Relaxed structures from a DFT study of the basal 90° Shockley partial in InN (P63mc)

They can include metastable forms and reference structures, such as a clean host or a free molecule. Learned potentials proposed many of the starting structures, and made any amorphous part.

A clean dipole's atoms and cell (144 In and 144 N atoms, net moment 2 μB), relaxed in r2SCAN:
288
Lattice="19.2564 -17.2684 -0.0151 17.4524 17.2684 -0.0132 0 0 7.0954" pbc="T T T"
In 24.144 -11.179 -0.019
N 17.974 -8.951 -0.014
N 24.146 -8.975 -0.017
N 11.894 -8.928 -0.009
In 20.027 -8.274 -0.015
In 26.195 -8.259 -0.02
N 7.801 -6.188 -0.006
N 19.964 -6.099 -0.012
N 13.849 -6.046 -0.011
N 26.182 -6.04 -0.019
In 17.908 -5.383 -0.012
In 24.092 -5.421 -0.015
In 30.34 -5.402 -0.023
In 11.796 -5.34 -0.01
N 5.703 -3.41 -0.005
N 11.67 -3.185 -0.009
N 17.785 -3.216 -0.01
N 24.028 -3.24 -0.011
N 30.435 -3.214 -0.02
In 19.833 -2.552 -0.009
In 13.684 -2.469 -0.01
In 26.086 -2.528 -0.015
N 7.803 -0.604 -0.007
N 19.597 -0.388 -0.002
N 25.576 -0.391 0.005
N 33.022 -0.391 -0.011
N 13.461 -0.307 -0.008
In 17.529 0.342 -0.006
In 23.526 0.325 -0.008
In 11.376 0.39 -0.008
In 35.108 0.367 -0.022
N 17.323 2.505 -0.009
N 23.399 2.484 -0.005
N 11.152 2.568 -0.008
In 13.207 3.249 -0.009
In 19.36 3.186 -0.008
N 19.26 5.344 -0.012
N 13.122 5.425 -0.01
N 25.346 5.432 -0.013
In 11.061 6.111 -0.008
In 17.218 6.082 -0.011
In 23.284 6.075 -0.011
N 17.169 8.244 -0.013
N 23.252 8.214 -0.015
N 11.038 8.304 -0.009
In 19.212 8.939 -0.014
In 25.275 8.947 -0.018
In 23.2 11.742 -0.017
N 29.265 -6.066 1.747
In 29.401 -2.516 1.738
N 36.044 -0.381 1.741
N 29.859 -0.332 1.703
In 32.075 0.397 1.713
In 26.362 0.494 1.739
N 32.326 2.55 1.744
In 28.427 3.36 1.73
N 28.386 5.488 1.749
N 20.963 -14.729 1.754
In 16.937 -13.991 1.755
N 23.098 -11.858 1.755
N 16.97 -11.826 1.758
In 21.06 -11.153 1.756
In 14.956 -11.07 1.758
N 21.053 -8.97 1.759
N 27.211 -8.98 1.754
N 14.922 -8.918 1.762
In 23.109 -8.291 1.759
In 10.88 -8.239 1.764
In 16.964 -8.231 1.76
N 10.848 -6.1 1.765
N 16.892 -6.069 1.761
N 23.063 -6.1 1.764
In 8.787 -5.481 1.767
In 20.992 -5.42 1.762
In 14.843 -5.344 1.763
In 27.228 -5.335 1.755
N 8.711 -3.353 1.767
N 14.711 -3.184 1.764
N 20.893 -3.244 1.765
N 27.253 -3.086 1.757
In 4.831 -2.558 1.768
In 22.945 -2.565 1.766
In 10.646 -2.462 1.766
In 16.747 -2.506 1.764
N 5.308 -0.489 1.768
N 22.648 -0.402 1.805
N 10.401 -0.303 1.766
N 16.523 -0.345 1.764
In 20.574 0.309 1.782
In 1.432 0.357 1.769
In 8.227 0.37 1.767
In 14.458 0.384 1.764
N 8.011 2.527 1.768
N 20.373 2.467 1.769
N 14.25 2.552 1.765
N 26.413 2.597 1.756
In 3.795 3.214 1.768
In 10.085 3.23 1.766
In 16.299 3.223 1.764
In 22.386 3.192 1.77
N 22.306 5.344 1.763
N 10.027 5.417 1.766
N 16.202 5.39 1.763
In 7.96 6.078 1.768
In 14.153 6.107 1.764
In 20.254 6.051 1.763
In 26.337 6.154 1.756
N 20.201 8.2 1.76
N 14.117 8.282 1.762
N 26.311 8.288 1.755
In 22.232 8.903 1.758
In 10.006 8.997 1.765
In 16.171 8.966 1.761
N 22.219 11.034 1.757
N 16.191 11.133 1.759
In 14.166 11.849 1.761
In 20.217 11.819 1.758
N 14.271 14.021 1.758
N 20.254 13.962 1.756
In 16.344 14.74 1.757
N 17.904 -14.729 3.524
In 19.973 -14.015 3.526
N 13.954 -11.788 3.534
N 20.021 -11.838 3.529
In 24.145 -11.181 3.529
In 17.993 -11.119 3.53
N 17.974 -8.95 3.533
N 24.148 -8.978 3.531
N 11.894 -8.927 3.537
In 20.026 -8.273 3.532
In 26.195 -8.257 3.528
In 13.916 -8.197 3.535
N 7.801 -6.188 3.541
N 19.961 -6.099 3.534
N 13.849 -6.045 3.537
N 26.184 -6.038 3.531
In 17.906 -5.385 3.535
In 24.101 -5.404 3.533
In 30.339 -5.4 3.516
In 11.796 -5.34 3.539
N 5.703 -3.41 3.542
N 11.67 -3.184 3.54
N 17.781 -3.219 3.537
N 24.054 -3.208 3.54
N 30.428 -3.21 3.503
In 7.694 -2.71 3.541
In 19.828 -2.555 3.537
In 13.685 -2.469 3.538
In 26.121 -2.518 3.547
In 32.534 -2.529 3.509
N 7.802 -0.604 3.541
N 2.344 -0.381 3.546
N 19.573 -0.395 3.542
N 33.002 -0.375 3.472
N 13.464 -0.307 3.54
In 4.527 0.304 3.544
In 17.517 0.343 3.539
In 11.378 0.39 3.54
In 35.094 0.369 3.497
N 4.808 2.513 3.543
N 17.319 2.506 3.539
N 23.419 2.479 3.537
N 11.152 2.568 3.54
N 29.355 2.638 3.532
In 6.901 3.151 3.542
In 13.208 3.248 3.539
In 19.354 3.189 3.539
In 25.397 3.294 3.545
In 31.423 3.341 3.524
N 19.257 5.346 3.537
N 6.93 5.362 3.542
N 13.122 5.425 3.538
N 25.351 5.43 3.526
In 11.061 6.111 3.539
In 17.216 6.082 3.537
In 23.289 6.075 3.533
In 29.378 6.206 3.521
N 17.169 8.244 3.535
N 23.253 8.214 3.531
N 11.037 8.303 3.538
In 19.212 8.938 3.534
In 25.276 8.947 3.528
In 13.099 8.98 3.536
N 19.222 11.09 3.532
N 13.116 11.162 3.533
In 23.2 11.742 3.53
In 17.212 11.847 3.533
N 17.299 14.009 3.531
In 19.352 14.75 3.531
N 25.79 -0.333 3.595
In 23.62 0.327 3.572
In 29.386 0.533 3.568
N 20.957 -14.728 5.302
In 16.952 -13.988 5.302
N 23.096 -11.858 5.303
N 16.975 -11.822 5.304
In 21.058 -11.153 5.304
In 14.959 -11.068 5.307
N 21.052 -8.97 5.306
N 27.213 -8.978 5.301
N 14.923 -8.916 5.308
In 23.108 -8.291 5.303
In 10.879 -8.244 5.312
In 16.966 -8.232 5.308
N 10.848 -6.103 5.313
N 16.893 -6.069 5.31
N 23.061 -6.1 5.302
N 29.273 -6.063 5.295
In 8.787 -5.482 5.315
In 20.989 -5.423 5.308
In 14.844 -5.344 5.311
In 27.235 -5.335 5.305
N 8.71 -3.354 5.315
N 14.712 -3.184 5.312
N 20.886 -3.248 5.31
N 27.275 -3.093 5.317
In 4.833 -2.558 5.316
In 22.939 -2.578 5.313
In 10.646 -2.462 5.313
In 16.748 -2.506 5.312
In 29.44 -2.523 5.293
N 5.317 -0.49 5.316
N 22.629 -0.416 5.304
N 30.142 -0.416 5.282
N 36.011 -0.37 5.283
N 10.401 -0.303 5.314
N 16.525 -0.345 5.317
In 20.562 0.309 5.307
In 1.414 0.358 5.314
In 8.227 0.369 5.315
In 14.459 0.384 5.315
In 32.187 0.379 5.293
N 8.012 2.526 5.315
N 20.376 2.468 5.31
N 32.353 2.547 5.287
N 14.25 2.552 5.313
N 26.385 2.616 5.311
In 3.791 3.214 5.317
In 10.085 3.229 5.314
In 16.298 3.223 5.314
In 22.39 3.194 5.309
In 28.388 3.388 5.312
N 22.309 5.346 5.307
N 10.027 5.417 5.313
N 16.201 5.389 5.311
N 28.382 5.512 5.297
In 7.961 6.079 5.316
In 14.153 6.106 5.312
In 20.255 6.051 5.31
In 26.328 6.155 5.304
N 20.202 8.2 5.308
N 14.116 8.281 5.31
N 26.307 8.289 5.303
In 22.233 8.903 5.306
In 10.009 9 5.312
In 16.169 8.967 5.309
N 22.22 11.034 5.304
N 16.187 11.135 5.306
In 20.219 11.819 5.306
In 14.163 11.855 5.306
N 14.263 14.032 5.3
N 20.256 13.961 5.304
In 16.34 14.743 5.302
In 26.648 0.47 5.423
In 29.101 0.498 6.947
N 17.902 -14.729 7.08
In 19.973 -14.015 7.078
N 13.96 -11.787 7.079
N 20.021 -11.838 7.079
In 17.992 -11.119 7.08
In 13.916 -8.198 7.083
In 7.694 -2.71 7.089
In 32.539 -2.541 7.066
N 2.341 -0.38 7.085
In 4.525 0.304 7.087
N 4.808 2.513 7.089
N 29.389 2.636 7.056
In 6.9 3.151 7.089
In 25.377 3.298 7.072
In 31.417 3.333 7.055
N 6.929 5.363 7.089
In 29.385 6.204 7.072
In 13.099 8.981 7.084
N 19.221 11.09 7.079
N 13.119 11.163 7.081
In 17.212 11.847 7.079
N 17.297 14.01 7.076
In 19.351 14.75 7.077

A clean dipole's atoms and cell (144 In and 144 N atoms, net moment 2 μB), relaxed in r2SCAN:
288
Lattice="19.0793 -17.2643 -0.0161 17.633 17.2643 -0.0157 0 0 7.0954" pbc="T T T"
In 24.032 -11.176 -0.021
N 24.058 -8.973 -0.019
N 11.803 -8.922 -0.009
N 17.887 -8.946 -0.015
In 19.941 -8.271 -0.016
In 26.11 -8.258 -0.022
N 7.733 -6.182 -0.006
N 19.903 -6.096 -0.013
N 13.783 -6.041 -0.012
N 26.122 -6.04 -0.021
In 17.849 -5.382 -0.013
In 24.035 -5.42 -0.016
In 30.279 -5.401 -0.026
In 11.73 -5.337 -0.01
N 5.654 -3.41 -0.005
N 11.63 -3.18 -0.01
N 17.754 -3.214 -0.011
N 23.998 -3.238 -0.013
N 30.397 -3.213 -0.023
In 19.803 -2.552 -0.01
In 13.649 -2.47 -0.011
In 26.057 -2.53 -0.017
N 7.782 -0.584 -0.007
N 19.6 -0.387 -0.004
N 25.585 -0.389 0.004
N 33.032 -0.395 -0.014
N 13.464 -0.306 -0.01
In 17.536 0.34 -0.008
In 23.538 0.323 -0.009
In 11.385 0.391 -0.009
In 35.121 0.369 -0.025
N 17.362 2.503 -0.011
N 23.443 2.484 -0.007
N 11.189 2.57 -0.009
In 13.245 3.247 -0.01
In 19.4 3.182 -0.011
N 19.324 5.341 -0.014
N 13.184 5.423 -0.011
N 25.415 5.428 -0.016
In 11.126 6.111 -0.01
In 17.282 6.076 -0.013
In 23.353 6.072 -0.014
N 17.257 8.238 -0.016
N 23.343 8.212 -0.018
N 11.127 8.303 -0.01
In 19.301 8.931 -0.017
In 25.366 8.948 -0.021
In 23.312 11.739 -0.02
N 29.204 -6.065 1.744
In 29.369 -2.514 1.736
N 36.047 -0.386 1.737
N 29.869 -0.336 1.7
In 32.093 0.401 1.709
In 26.385 0.487 1.737
N 32.372 2.552 1.74
In 28.475 3.358 1.726
N 28.454 5.487 1.745
N 20.826 -14.729 1.753
In 16.804 -13.986 1.754
N 22.985 -11.858 1.753
N 16.859 -11.82 1.757
In 20.949 -11.151 1.755
In 14.845 -11.065 1.756
N 20.966 -8.968 1.757
N 27.123 -8.977 1.752
N 14.833 -8.912 1.761
In 23.023 -8.289 1.757
In 10.788 -8.232 1.763
In 16.877 -8.228 1.759
N 10.777 -6.091 1.764
N 16.83 -6.065 1.76
N 23.003 -6.098 1.763
In 8.716 -5.467 1.767
In 20.935 -5.418 1.76
In 14.781 -5.342 1.762
In 27.17 -5.335 1.753
N 8.659 -3.336 1.766
N 14.677 -3.181 1.763
N 20.862 -3.242 1.764
N 27.221 -3.088 1.755
In 4.773 -2.568 1.768
In 22.916 -2.566 1.764
In 10.604 -2.462 1.765
In 16.715 -2.507 1.762
N 5.281 -0.509 1.768
N 22.653 -0.4 1.803
N 10.406 -0.299 1.765
N 16.525 -0.345 1.762
In 20.582 0.307 1.78
In 1.436 0.355 1.769
In 8.251 0.377 1.766
In 14.464 0.382 1.763
N 8.05 2.534 1.767
N 20.414 2.467 1.766
N 14.287 2.551 1.763
N 26.461 2.591 1.754
In 3.837 3.21 1.768
In 10.124 3.233 1.765
In 16.337 3.219 1.762
In 22.429 3.189 1.768
N 22.372 5.342 1.76
N 10.09 5.42 1.764
N 16.264 5.386 1.761
In 20.321 6.046 1.76
In 8.024 6.077 1.767
In 14.217 6.104 1.762
In 26.405 6.152 1.753
N 20.291 8.196 1.757
N 14.205 8.278 1.761
N 26.4 8.287 1.752
In 22.322 8.9 1.756
In 10.097 8.995 1.763
In 16.26 8.961 1.759
N 22.33 11.031 1.754
N 16.302 11.127 1.757
In 14.279 11.847 1.759
In 20.326 11.809 1.755
N 14.405 14.018 1.756
N 20.378 13.951 1.753
In 16.479 14.737 1.754
N 17.768 -14.726 3.523
In 19.84 -14.012 3.525
N 13.842 -11.781 3.533
N 19.91 -11.835 3.528
In 24.032 -11.179 3.528
In 17.883 -11.114 3.529
N 24.06 -8.977 3.529
N 11.802 -8.921 3.536
N 17.887 -8.945 3.532
In 19.941 -8.271 3.53
In 26.109 -8.256 3.526
In 13.826 -8.193 3.534
N 7.734 -6.182 3.541
N 19.901 -6.095 3.532
N 13.783 -6.04 3.536
N 26.125 -6.038 3.529
In 17.847 -5.383 3.534
In 24.043 -5.403 3.532
In 30.277 -5.398 3.514
In 11.73 -5.336 3.539
N 5.653 -3.409 3.542
N 11.631 -3.179 3.539
N 17.75 -3.217 3.536
N 24.023 -3.208 3.538
N 30.391 -3.21 3.501
In 7.637 -2.689 3.54
In 19.798 -2.555 3.536
In 13.649 -2.47 3.537
In 26.092 -2.52 3.545
In 32.496 -2.524 3.507
N 7.781 -0.584 3.539
N 2.337 -0.39 3.547
N 19.577 -0.393 3.54
N 33.01 -0.377 3.469
N 13.466 -0.306 3.538
In 4.529 0.3 3.544
In 17.523 0.341 3.538
In 11.387 0.391 3.539
In 35.106 0.371 3.493
N 4.847 2.507 3.543
N 17.357 2.505 3.537
N 23.463 2.477 3.534
N 11.189 2.57 3.539
N 29.405 2.639 3.529
In 6.94 3.152 3.541
In 13.246 3.247 3.537
In 19.394 3.185 3.537
In 25.444 3.289 3.541
In 31.472 3.343 3.521
N 19.321 5.343 3.534
N 6.993 5.362 3.541
N 13.185 5.423 3.536
N 25.419 5.426 3.522
In 11.126 6.111 3.538
In 17.28 6.077 3.535
In 23.358 6.073 3.53
In 29.447 6.206 3.518
N 17.256 8.239 3.533
N 23.344 8.212 3.529
N 11.126 8.302 3.537
In 19.301 8.93 3.532
In 25.367 8.949 3.525
In 13.189 8.977 3.535
N 19.33 11.081 3.53
N 13.23 11.158 3.532
In 23.312 11.739 3.527
In 17.323 11.841 3.531
N 17.429 14.003 3.529
In 19.482 14.744 3.528
N 25.798 -0.332 3.593
In 23.633 0.324 3.569
In 29.416 0.535 3.564
N 20.82 -14.729 5.301
In 16.819 -13.982 5.301
N 22.984 -11.858 5.301
N 16.863 -11.817 5.303
In 20.947 -11.151 5.303
In 14.848 -11.063 5.307
N 20.965 -8.967 5.305
N 27.125 -8.976 5.299
N 14.834 -8.91 5.307
In 23.022 -8.289 5.301
In 10.787 -8.237 5.312
In 16.879 -8.228 5.307
N 10.776 -6.095 5.312
N 16.831 -6.065 5.309
N 23.002 -6.098 5.3
N 29.213 -6.062 5.292
In 8.716 -5.468 5.315
In 20.932 -5.421 5.306
In 14.782 -5.342 5.31
In 27.176 -5.335 5.303
N 8.659 -3.337 5.314
N 14.678 -3.181 5.311
N 20.856 -3.246 5.309
N 27.243 -3.095 5.314
In 4.775 -2.567 5.316
In 22.91 -2.578 5.311
In 10.603 -2.462 5.312
In 16.716 -2.507 5.311
In 29.407 -2.519 5.291
N 5.292 -0.511 5.316
N 22.635 -0.414 5.302
N 30.159 -0.423 5.279
N 36.013 -0.375 5.279
N 10.405 -0.299 5.312
N 16.527 -0.344 5.315
In 20.57 0.307 5.305
In 1.418 0.356 5.314
In 8.248 0.375 5.313
In 14.465 0.382 5.313
In 32.205 0.382 5.291
N 8.051 2.533 5.314
N 20.417 2.468 5.308
N 32.4 2.548 5.283
N 14.287 2.551 5.312
N 26.432 2.612 5.307
In 3.833 3.21 5.316
In 10.124 3.233 5.312
In 16.337 3.219 5.312
In 22.433 3.191 5.307
In 28.436 3.387 5.308
N 22.376 5.343 5.304
N 10.091 5.419 5.312
N 16.264 5.385 5.309
N 28.45 5.512 5.293
In 20.323 6.046 5.307
In 8.025 6.078 5.315
In 14.217 6.103 5.31
In 26.396 6.153 5.301
N 20.292 8.195 5.305
N 14.204 8.277 5.308
N 26.396 8.288 5.3
In 22.323 8.899 5.303
In 10.1 8.998 5.311
In 16.259 8.962 5.307
N 22.331 11.03 5.301
N 16.298 11.129 5.304
In 20.327 11.809 5.303
In 14.276 11.852 5.304
N 14.397 14.028 5.298
N 20.38 13.95 5.302
In 16.476 14.74 5.3
In 26.666 0.463 5.422
In 29.121 0.498 6.943
N 17.767 -14.726 7.079
In 19.84 -14.012 7.077
N 13.847 -11.781 7.077
N 19.909 -11.835 7.077
In 17.882 -11.115 7.079
In 13.827 -8.194 7.082
In 7.637 -2.689 7.088
In 32.501 -2.537 7.062
N 2.334 -0.389 7.085
In 4.527 0.3 7.087
N 4.847 2.506 7.089
N 29.436 2.633 7.052
In 6.939 3.152 7.088
In 25.424 3.293 7.069
In 31.465 3.334 7.051
N 6.992 5.363 7.088
In 29.452 6.205 7.069
In 13.19 8.978 7.082
N 19.329 11.082 7.077
N 13.232 11.159 7.079
In 17.322 11.842 7.077
N 17.427 14.004 7.073
In 19.481 14.745 7.074

A clean dipole's atoms and cell (144 In and 144 N atoms, net moment 2 μB), relaxed in r2SCAN:
288
Lattice="19.2564 -17.2693 0.0142 17.4507 17.2693 0.0125 0 0 7.0954" pbc="T T T"
In 19.414 -16.911 0.018
N 19.689 -14.728 0.018
In 21.777 -14.054 0.018
In 15.662 -13.991 0.017
N 21.823 -11.858 0.017
N 15.696 -11.825 0.014
In 19.785 -11.153 0.016
In 13.682 -11.07 0.015
N 13.647 -8.917 0.01
In 27.988 -8.27 0.022
In 9.606 -8.238 0.009
In 15.69 -8.231 0.012
N 9.573 -6.099 0.008
N 15.618 -6.068 0.011
N 27.99 -6.066 0.025
In 7.512 -5.48 0.006
In 13.568 -5.343 0.01
N 7.436 -3.353 0.005
N 32.252 -3.246 0.029
In 3.557 -2.557 0.004
In 9.372 -2.461 0.006
In 28.126 -2.515 0.034
N 4.034 -0.488 0.004
N 34.768 -0.379 0.031
N 9.126 -0.302 0.006
In 6.952 0.371 0.006
In 25.087 0.495 0.034
N 6.736 2.528 0.005
N 31.05 2.551 0.028
In 8.81 3.231 0.006
In 27.152 3.362 0.042
N 8.752 5.419 0.007
N 27.11 5.49 0.023
In 6.685 6.08 0.005
In 12.878 6.108 0.009
N 12.842 8.283 0.01
In 14.895 8.967 0.012
N 20.943 11.036 0.016
N 14.916 11.135 0.014
In 18.942 11.821 0.015
In 12.891 11.851 0.012
N 18.978 13.964 0.017
In 15.068 14.742 0.016
N 28.583 -0.331 0.069
In 30.799 0.398 0.059
N 16.628 -14.729 1.788
In 18.698 -14.015 1.789
N 18.746 -11.837 1.789
In 22.87 -11.178 1.791
In 16.718 -11.119 1.788
N 22.871 -8.974 1.79
N 10.62 -8.927 1.781
N 16.7 -8.95 1.786
In 18.752 -8.273 1.787
In 24.921 -8.258 1.792
In 12.642 -8.197 1.785
N 18.689 -6.098 1.784
N 12.575 -6.045 1.783
N 24.907 -6.04 1.791
In 16.633 -5.382 1.784
In 22.817 -5.42 1.787
In 29.065 -5.402 1.795
In 10.522 -5.339 1.782
N 4.429 -3.409 1.777
N 10.395 -3.184 1.781
N 16.51 -3.216 1.782
N 22.753 -3.239 1.783
N 29.159 -3.213 1.792
In 6.42 -2.709 1.779
In 18.558 -2.551 1.781
In 12.41 -2.468 1.782
In 24.811 -2.527 1.787
In 31.264 -2.54 1.801
N 6.529 -0.604 1.78
N 1.067 -0.379 1.783
N 18.322 -0.387 1.774
N 24.3 -0.39 1.767
N 31.747 -0.39 1.783
N 12.187 -0.306 1.781
In 3.251 0.306 1.779
In 16.254 0.343 1.779
In 22.251 0.326 1.78
In 10.101 0.391 1.781
In 33.832 0.369 1.794
N 3.533 2.514 1.778
N 16.048 2.506 1.781
N 22.124 2.486 1.777
N 9.877 2.569 1.78
N 28.113 2.637 1.811
In 5.626 3.153 1.78
In 11.931 3.25 1.781
In 18.085 3.187 1.781
In 24.102 3.3 1.796
In 30.142 3.334 1.812
N 17.984 5.346 1.785
N 5.655 5.364 1.779
N 11.846 5.426 1.782
N 24.07 5.433 1.786
N 30.136 5.483 1.802
In 9.786 6.113 1.781
In 15.942 6.083 1.784
In 22.008 6.077 1.784
In 28.109 6.205 1.795
N 15.894 8.245 1.786
N 21.976 8.215 1.787
N 9.762 8.306 1.782
In 17.937 8.94 1.787
In 23.999 8.948 1.79
In 11.824 8.982 1.784
N 17.945 11.092 1.789
N 23.977 11.081 1.792
N 11.843 11.165 1.787
In 21.924 11.744 1.79
In 15.936 11.849 1.789
N 16.021 14.012 1.793
In 18.075 14.752 1.791
In 27.825 0.499 1.92
In 25.372 0.471 3.444
In 19.396 -16.91 3.568
N 19.682 -14.728 3.565
In 21.773 -14.054 3.565
In 15.677 -13.987 3.566
N 21.822 -11.858 3.565
N 15.701 -11.822 3.563
In 19.783 -11.153 3.564
In 13.685 -11.068 3.56
N 19.777 -8.97 3.562
N 25.938 -8.977 3.566
N 13.648 -8.915 3.559
In 21.833 -8.29 3.565
In 27.991 -8.267 3.57
In 9.605 -8.243 3.555
In 15.691 -8.231 3.56
N 9.573 -6.103 3.555
N 15.619 -6.069 3.557
N 21.786 -6.099 3.566
N 27.998 -6.062 3.573
In 7.512 -5.481 3.553
In 19.714 -5.422 3.56
In 13.569 -5.343 3.557
In 25.96 -5.334 3.562
N 7.436 -3.354 3.553
N 13.437 -3.183 3.555
N 19.611 -3.247 3.557
N 32.244 -3.236 3.582
N 26 -3.092 3.551
In 3.559 -2.557 3.551
In 21.664 -2.577 3.555
In 9.371 -2.461 3.554
In 15.473 -2.505 3.555
In 28.164 -2.522 3.574
N 4.043 -0.489 3.551
N 21.354 -0.415 3.564
N 28.866 -0.415 3.585
N 34.735 -0.369 3.584
N 9.127 -0.302 3.555
N 15.25 -0.344 3.551
In 19.286 0.31 3.561
In 6.952 0.37 3.554
In 13.184 0.385 3.553
In 30.911 0.38 3.574
N 6.737 2.527 3.553
N 19.101 2.47 3.557
N 31.077 2.548 3.58
N 12.975 2.553 3.554
N 25.109 2.617 3.557
In 8.81 3.231 3.554
In 15.023 3.224 3.554
In 21.114 3.196 3.558
In 27.113 3.389 3.556
N 21.033 5.347 3.561
N 8.753 5.418 3.555
N 14.926 5.39 3.557
N 27.106 5.514 3.571
In 6.686 6.081 3.553
In 12.877 6.108 3.556
In 18.98 6.052 3.558
In 25.052 6.156 3.564
N 18.926 8.202 3.56
N 12.841 8.283 3.558
N 25.031 8.29 3.564
In 20.957 8.904 3.562
In 14.894 8.969 3.559
N 20.944 11.035 3.564
N 14.912 11.137 3.562
In 18.943 11.821 3.563
In 12.887 11.857 3.563
N 18.98 13.963 3.564
In 15.065 14.745 3.566
N 16.63 -14.728 5.343
In 18.699 -14.015 5.341
N 18.747 -11.837 5.338
In 22.87 -11.18 5.338
In 16.719 -11.118 5.338
N 22.873 -8.978 5.337
N 10.619 -8.926 5.331
N 16.7 -8.949 5.335
In 18.752 -8.273 5.336
In 24.92 -8.257 5.339
In 12.642 -8.196 5.332
N 18.687 -6.098 5.334
N 12.575 -6.044 5.331
N 24.909 -6.037 5.337
In 16.631 -5.384 5.332
In 22.826 -5.403 5.334
In 10.522 -5.339 5.329
N 4.428 -3.409 5.326
N 10.395 -3.184 5.328
N 16.506 -3.218 5.33
N 22.779 -3.207 5.328
In 6.42 -2.71 5.327
In 18.553 -2.554 5.33
In 12.41 -2.468 5.329
In 24.846 -2.517 5.321
N 6.528 -0.604 5.328
N 1.069 -0.38 5.322
N 18.298 -0.394 5.326
N 12.189 -0.306 5.328
N 24.515 -0.331 5.273
In 3.252 0.306 5.323
In 16.242 0.345 5.328
In 22.345 0.328 5.296
In 10.103 0.391 5.328
In 28.111 0.535 5.3
N 3.533 2.514 5.324
N 16.044 2.507 5.329
N 22.144 2.48 5.33
N 9.877 2.569 5.328
N 28.08 2.639 5.335
In 5.626 3.152 5.326
In 11.932 3.25 5.329
In 18.079 3.19 5.328
In 24.122 3.296 5.323
In 30.147 3.342 5.343
N 17.982 5.348 5.331
N 5.655 5.363 5.326
N 11.847 5.426 5.33
N 24.075 5.431 5.342
N 30.13 5.482 5.347
In 9.786 6.112 5.329
In 15.94 6.084 5.331
In 22.013 6.077 5.335
In 28.103 6.207 5.347
N 15.893 8.246 5.333
N 21.977 8.216 5.336
N 9.762 8.305 5.33
In 17.936 8.94 5.334
In 24 8.949 5.339
In 11.824 8.982 5.332
N 17.946 11.092 5.336
N 23.977 11.082 5.34
N 11.841 11.164 5.335
In 21.924 11.744 5.338
In 15.937 11.849 5.335
N 16.023 14.011 5.337
In 18.076 14.752 5.337
In 29.064 -5.399 5.351
N 29.153 -3.209 5.364
In 31.258 -2.527 5.358
N 31.726 -0.374 5.395
In 33.818 0.371 5.37
N 19.779 -8.97 7.109
N 25.936 -8.979 7.113
In 21.834 -8.29 7.108
N 21.788 -6.1 7.103
In 19.717 -5.419 7.106
In 25.953 -5.334 7.113
N 13.436 -3.183 7.103
N 19.618 -3.243 7.102
N 25.978 -3.085 7.111
In 21.67 -2.564 7.102
In 15.472 -2.506 7.104
N 21.372 -0.4 7.063
N 15.248 -0.345 7.104
In 19.298 0.31 7.086
In 13.183 0.385 7.104
N 19.098 2.469 7.099
N 12.975 2.553 7.103
N 25.137 2.599 7.111
In 15.024 3.224 7.104
In 21.111 3.193 7.097
N 21.03 5.345 7.105
N 14.927 5.391 7.105
In 18.978 6.052 7.105
In 25.061 6.155 7.112
N 18.925 8.202 7.108
N 25.035 8.29 7.112
In 20.956 8.905 7.109
